Relaxed point defects in ZnAl2O4 (Fd-3m)

Each is one defect in a periodic cell, named by the atoms that it adds and removes. Nearby atoms may have rearranged, and its site needn't be the most stable one. Unless it was free, the lattice is the bulk crystal's, which may come from another functional.

F in place of one O atom (Al24FO47Zn12, charge -1), loosely relaxed in r2SCAN:
84
Lattice="-8.079 -4.0395 4.0395 -4.0395 4.0395 8.079 -4.0395 8.079 -4.0395" pbc="T T T"
Al -4.014 6.074 -2.049
Al -6.013 8.079 -2.018
O -5.895 6.18 -1.932
O -9.956 3.811 -0.216
Al -8.044 3.975 -0.056
O -4.129 6.163 -0.129
O -5.937 7.931 -0.119
Al -1.974 2.01 0.02
O -7.862 5.872 -0.02
Al -6.019 6.024 -0.033
O -3.892 1.895 0.143
O -6.106 4.117 0.079
Zn -7.064 1.021 1.036
Zn -7.112 9.012 0.996
Zn -10.697 5.094 1.077
O -7.848 4.021 1.827
O -3.912 0.101 1.942
O -10.206 1.879 1.874
O -2.114 1.904 1.925
Al -8.161 5.925 1.89
O -6.185 5.916 1.873
Al -4.01 2.001 2.047
Al -6.012 4.021 1.984
O -8.197 -0.114 2.137
O -5.898 2.116 2.137
O -12.191 3.935 2.129
O -4.122 3.924 2.142
O -8.321 7.895 2.095
F -10.829 6.583 2.491
Zn -9.146 3.129 2.957
Zn -5.07 7.014 3.018
Zn -5.077 -1.03 3.117
O -8.166 -1.895 3.95
O -9.996 -0.118 3.913
O -4.158 2.14 3.945
O -5.936 3.951 3.91
O -8.307 6.145 3.866
Al -8.107 0.035 4.044
Al -6.082 2.061 4.024
Al -12.123 4.033 4.036
Al -4.033 4.046 4.047
O -9.967 8.044 3.998
Al -8.1 8.054 4.017
O -7.987 1.988 4.11
O -6.2 8.146 4.13
O -7.959 9.957 4.125
O -6.214 0.166 4.189
O -10.239 4.188 4.186
Al -10.175 6.104 4.156
O -12.106 5.907 4.265
Zn -7.099 5.073 5.012
Zn -11.086 1.021 5.053
Zn -11.142 9.131 5.096
O -8.087 0.286 5.919
O -6.204 1.997 5.944
O -3.919 4.153 5.94
O -7.946 8.171 5.927
Al -8.128 2.108 6.026
O -12.012 4.106 5.972
O -10.239 5.942 5.996
Al -14.136 8.038 6.036
Al -6.06 8.061 6.048
Al -6.139 0.159 6.108
Al -10.129 4.053 6.093
Al -12.174 5.996 6.082
O -14.062 6.098 6.146
O -12.231 7.907 6.136
O -10.015 2.179 6.191
O -8.215 3.975 6.185
O -5.942 6.157 6.173
Zn -9.054 -0.997 7.07
Zn -5.023 3.061 7.094
Zn -9.029 7.036 7.066
O -12.236 6.107 7.942
O -8.2 2.164 7.967
O -9.98 3.937 7.993
Al -14.149 6.016 8.045
Al -10.097 2.032 8.099
Al -8.075 4.047 8.112
O -10.209 0.12 8.192
O -11.998 1.907 8.211
O -6.168 4.155 8.206
O -10.201 1.897 9.994
Al -12.099 2.014 10.138

F in place of one O atom (Al52FO103Zn26, charge +1), loosely relaxed in r2SCAN:
182
Lattice="12.1185 4.0395 0 4.0395 0 12.1185 0 -12.1185 4.0395" pbc="T T T"
Zn 9.098 1.013 1.008
O 1.906 -2.131 1.903
O 9.984 -2.135 1.906
O 4.151 0.14 1.911
O 12.233 0.113 1.901
Al 2.02 -4.038 2.015
Al 8.08 -2.019 2.019
Al 6.077 -0.01 2.018
Al 12.118 2.005 2.026
O 3.922 -4.156 2.134
O 6.173 -1.9 2.132
O 7.97 -0.115 2.132
O 10.218 2.139 2.138
Zn 7.064 -5.051 3.024
Zn 3.03 -1.012 3.034
Zn 11.104 -1.008 3.03
O 6.174 -8.199 3.926
O 3.918 -5.945 3.927
O 12.002 -5.929 3.923
O 10.218 -4.151 3.93
O 2.134 -4.149 3.919
O 7.961 -1.901 3.922
O 6.173 -0.108 3.919
O 12.009 2.14 3.927
Al 8.083 -8.079 4.034
Al 10.085 -6.051 4.037
Al 2.017 -6.041 4.029
Al 4.041 -4.036 4.036
Al 12.118 -4.028 4.04
Al 6.061 -2.018 4.038
Al 8.082 0.001 4.038
Al 10.103 2.021 4.045
O 4.152 -10.207 4.179
O 1.911 -7.965 4.181
O 9.996 -7.959 4.156
O 8.193 -6.175 4.153
O 5.943 -3.922 4.152
O 4.156 -2.13 4.153
O 12.237 -2.133 4.159
O 1.912 0.142 4.154
O 9.985 0.118 4.156
O 8.2 1.905 4.156
Zn 0.86 -11.26 4.898
Zn 5.048 -7.075 5.04
Zn 9.078 -3.028 5.046
Zn 5.051 1.003 5.05
Zn 13.127 1.004 5.054
O 5.982 -10.211 5.943
O 8.198 -7.96 5.939
O 9.988 -6.172 5.944
O 1.903 -6.131 5.946
O 4.157 -3.916 5.938
O 5.945 -2.13 5.941
O 8.191 0.117 5.942
O 9.982 1.906 5.945
O 12.257 -3.927 5.952
Al 4.149 -10.097 6.061
F 2.093 -10.029 6.126
Al 10.09 -8.078 6.065
Al 2.019 -7.962 6.063
Al 8.077 -6.057 6.057
Al 6.059 -4.037 6.055
Al 4.043 -2.016 6.059
Al 12.103 -2.003 6.058
Al 10.092 0.002 6.06
Al 8.078 2.02 6.058
Al 14.136 4.028 6.078
O 3.884 -8.232 6.157
O 12.003 -8.196 6.189
O 6.167 -5.95 6.17
O 7.96 -4.158 6.174
O 2.135 -1.903 6.173
O 10.21 -1.907 6.173
O 3.92 -0.109 6.176
O 11.995 -0.112 6.176
Zn 7.098 -9.077 7.081
Zn 3.042 -5.013 7.079
Zn 11.103 -5.044 7.072
Zn 7.073 -1.011 7.069
O 3.885 -10.002 7.928
O 2.113 -8.231 7.928
O 10.219 -8.189 7.966
O 7.955 -5.95 7.959
O 6.168 -4.161 7.96
O 3.925 -1.905 7.964
O 12.001 -1.906 7.959
O 10.21 -0.118 7.963
Al 4.034 -8.082 8.076
Al 12.119 -8.078 8.089
Al 6.052 -6.063 8.072
Al 8.073 -4.042 8.08
Al 10.093 -2.02 8.08
Al 4.041 -0.004 8.083
Al 12.112 0.003 8.08
Al 14.137 2.019 8.08
Al 2.021 -10.095 8.198
O 5.926 -7.977 8.18
O 4.138 -6.189 8.18
O 12.258 -6.167 8.193
O 9.981 -3.926 8.195
O 8.192 -2.138 8.197
O 5.944 0.116 8.193
O 14.017 0.12 8.196
O 12.232 1.907 8.193
Zn 9.082 -7.069 9.089
Zn 5.055 -3.031 9.091
Zn 13.114 -3.027 9.09
Zn 9.088 1.012 9.083
O 4.138 -7.978 9.968
O 12.237 -7.959 9.984
O 5.932 -6.183 9.974
O 14.022 -6.174 10.028
O 8.19 -3.926 9.983
O 9.983 -2.136 9.984
O 4.16 0.118 9.994
O 12.23 0.116 9.981
O 14.019 1.901 9.979
Al 6.052 -8.083 10.093
Al 4.032 -6.063 10.092
Al 12.103 -6.06 10.117
Al 10.094 -4.04 10.101
Al 8.082 -2.02 10.1
Al 6.069 -0.001 10.085
Al 14.133 -0.002 10.097
Al 12.117 2.021 10.094
O 6.167 -9.983 10.209
O 7.954 -8.196 10.209
O 10.211 -5.946 10.212
O 3.921 -4.16 10.208
O 12.003 -4.159 10.214
O 6.177 -1.902 10.215
O 14.249 -1.91 10.208
O 7.967 -0.111 10.218
O 10.211 2.134 10.213
Zn 3.04 -9.077 11.142
Zn 11.104 -9.087 11.109
Zn 7.063 -5.059 11.101
Zn 11.111 -1.006 11.108
Zn 15.14 3.016 11.095
O 7.958 -9.983 11.999
O 6.167 -8.198 11.996
O 14.254 -8.196 12.011
O 3.92 -5.949 11.995
O 11.996 -5.943 12.009
O 10.211 -4.156 12.003
O 7.965 -1.9 12.007
O 6.187 -0.118 12
O 14.254 -0.118 11.999
O 12.01 2.136 11.998
Al 6.06 -10.1 12.118
Al 8.074 -8.078 12.115
Al 10.091 -6.059 12.121
Al 4.038 -4.042 12.113
Al 12.114 -4.038 12.123
Al 6.066 -2.034 12.115
Al 14.134 -2.02 12.119
Al 8.087 -0.001 12.118
Al 10.116 2.019 12.105
O 4.158 -10.218 12.239
O 9.978 -7.964 12.233
O 8.188 -6.176 12.233
O 5.943 -3.927 12.23
O 14.02 -3.922 12.24
O 4.157 -2.128 12.235
O 12.231 -2.135 12.233
O 9.982 0.121 12.237
Zn 5.049 -7.068 13.123
Zn 13.127 -7.063 13.127
Zn 9.089 -3.031 13.13
O 5.946 -10.214 14.029
O 8.189 -7.965 14.023
O 9.977 -6.178 14.024
O 12.233 -3.922 14.026
Al 4.04 -10.092 14.129
Al 10.097 -8.079 14.135
Al 8.076 -6.06 14.137
Al 14.137 -4.035 14.142
O 3.929 -8.191 14.259
O 12.002 -8.193 14.253
O 6.17 -5.945 14.254
O 14.257 -5.94 14.255
Zn 7.069 -9.086 15.148

F in place of one O atom (Al24FO47Zn12, atomic moments summing to 0.6 μB), relaxed in HSE06:
84
Lattice="-8.079 -4.0395 4.0395 -4.0395 4.0395 8.079 -4.0395 8.079 -4.0395" pbc="T T T"
Al -4.042 6.043 -2.02
O -5.944 6.165 -1.905
O -9.967 3.906 -0.132
O -4.146 6.171 -0.12
O -5.936 7.959 -0.112
Al -2.031 2.028 -0.003
Al -8.073 4.039 0.002
Al -6.041 6.057 -0.011
O -3.922 1.903 0.124
O -6.174 4.16 0.124
O -7.957 5.949 0.137
Zn -11.239 4.922 0.876
Zn -7.064 1.008 1.011
Zn -7.071 9.086 1.001
O -3.924 0.114 1.908
O -10.221 1.896 1.895
O -2.134 1.901 1.905
O -7.956 4.177 1.909
O -6.13 5.945 1.903
Al -2.031 -0.004 2.026
Al -4.033 2.016 2.026
Al -6.037 4.032 2.016
Al -7.961 6.062 2.02
O -8.197 -0.111 2.132
O -5.939 2.138 2.133
O -12.247 3.905 2.148
O -4.146 3.919 2.137
F -10.008 6.148 2.106
O -8.23 7.93 2.119
Zn -5.053 -1.012 3.038
Zn -9.098 3.036 3.018
Zn -5.02 7.08 3.04
O -8.21 -1.887 3.905
O -9.983 -0.111 3.919
O -4.159 2.138 3.927
O -5.938 3.935 3.914
O -8.228 6.161 3.888
O -9.997 7.929 3.885
Al -8.082 0.011 4.033
Al -6.063 2.041 4.024
Al -12.113 4.038 4.043
Al -4.031 4.04 4.037
Al -8.08 8.078 4.035
O -6.187 8.182 4.145
O -7.97 9.973 4.146
O -6.174 0.126 4.173
O -7.964 1.913 4.152
O -10.207 4.177 4.161
O -11.978 5.948 4.159
Al -10.095 6.062 4.155
Zn -7.07 5.045 5.045
Zn -11.114 9.086 5.045
Zn -11.105 1.008 5.052
O -7.942 0.126 5.941
O -6.179 1.952 5.937
O -11.992 4.16 5.942
O -3.914 4.163 5.939
O -7.971 8.182 5.928
O -10.213 5.945 5.986
Al -6.059 0.119 6.057
Al -8.091 2.041 6.053
Al -10.1 4.032 6.079
Al -12.127 6.057 6.075
Al -6.06 8.075 6.055
O -9.982 2.137 6.176
O -8.201 3.935 6.177
O -14.021 6.165 6.171
O -5.95 6.177 6.165
O -12.227 7.959 6.179
Zn -9.078 -1.013 7.063
Zn -5.041 3.055 7.074
Zn -9.076 7.08 7.096
O -8.189 2.138 7.956
O -9.979 3.919 7.97
O -12.235 6.171 7.97
Al -10.089 2.016 8.083
Al -8.078 4.04 8.085
Al -14.136 6.043 8.073
O -10.207 0.113 8.191
O -11.992 1.903 8.194
O -6.176 4.163 8.201
O -10.21 1.901 9.981
Al -10.089 -0.004 10.084
Al -12.119 2.028 10.085

F in place of one O atom (Al24FO47Zn12, charge -1), relaxed in HSE06:
84
Lattice="-8.079 -4.0395 4.0395 -4.0395 4.0395 8.079 -4.0395 8.079 -4.0395" pbc="T T T"
Al -4.012 6.076 -2.045
Al -6.012 8.08 -2.017
O -5.891 6.182 -1.93
O -9.958 3.804 -0.223
Al -8.049 3.981 -0.053
O -4.131 6.164 -0.126
O -5.936 7.935 -0.118
Al -1.973 2.01 0.019
O -7.861 5.876 -0.024
Al -6.021 6.028 -0.032
O -3.893 1.897 0.139
O -6.111 4.123 0.078
Zn -7.065 1.017 1.038
Zn -7.112 9.017 0.999
Zn -10.701 5.081 1.079
O -7.844 4.018 1.827
O -3.909 0.104 1.937
O -10.206 1.879 1.876
O -2.117 1.904 1.923
Al -8.18 5.923 1.889
O -6.202 5.918 1.874
Al -4.01 2.001 2.044
Al -6.013 4.022 1.982
O -8.2 -0.117 2.139
O -5.896 2.117 2.136
O -12.193 3.934 2.131
O -4.127 3.921 2.143
O -8.317 7.9 2.099
F -10.832 6.585 2.491
Zn -9.141 3.131 2.962
Zn -5.073 7.012 3.018
Zn -5.078 -1.027 3.11
O -8.169 -1.896 3.948
O -9.993 -0.12 3.913
O -4.159 2.141 3.942
O -5.932 3.948 3.908
O -8.301 6.147 3.871
Al -8.106 0.031 4.044
Al -6.083 2.061 4.023
Al -12.124 4.033 4.037
Al -4.034 4.046 4.046
O -9.964 8.042 3.995
Al -8.099 8.053 4.019
O -7.985 1.983 4.113
O -6.2 8.147 4.133
O -7.957 9.955 4.131
O -6.216 0.168 4.187
O -10.243 4.186 4.19
Al -10.17 6.099 4.15
O -12.102 5.908 4.268
Zn -7.093 5.072 5.012
Zn -11.086 1.016 5.053
Zn -11.138 9.133 5.094
O -8.084 0.287 5.92
O -6.202 1.992 5.943
O -3.917 4.153 5.936
O -7.944 8.176 5.926
Al -8.126 2.107 6.027
O -12.013 4.108 5.972
O -10.238 5.941 5.991
Al -14.135 8.039 6.034
Al -6.061 8.06 6.049
Al -6.134 0.154 6.103
Al -10.13 4.052 6.093
Al -12.174 5.999 6.084
O -12.23 7.91 6.139
O -10.013 2.179 6.192
O -8.215 3.973 6.185
O -14.059 6.099 6.151
O -5.94 6.158 6.174
Zn -9.054 -0.998 7.07
Zn -5.02 3.058 7.096
Zn -9.034 7.044 7.062
O -12.235 6.11 7.944
O -8.201 2.166 7.966
O -9.977 3.936 7.991
Al -14.149 6.013 8.047
Al -10.098 2.032 8.098
Al -8.074 4.048 8.11
O -10.211 0.122 8.192
O -11.997 1.905 8.212
O -6.169 4.156 8.208
O -10.204 1.897 9.988
Al -12.099 2.013 10.139
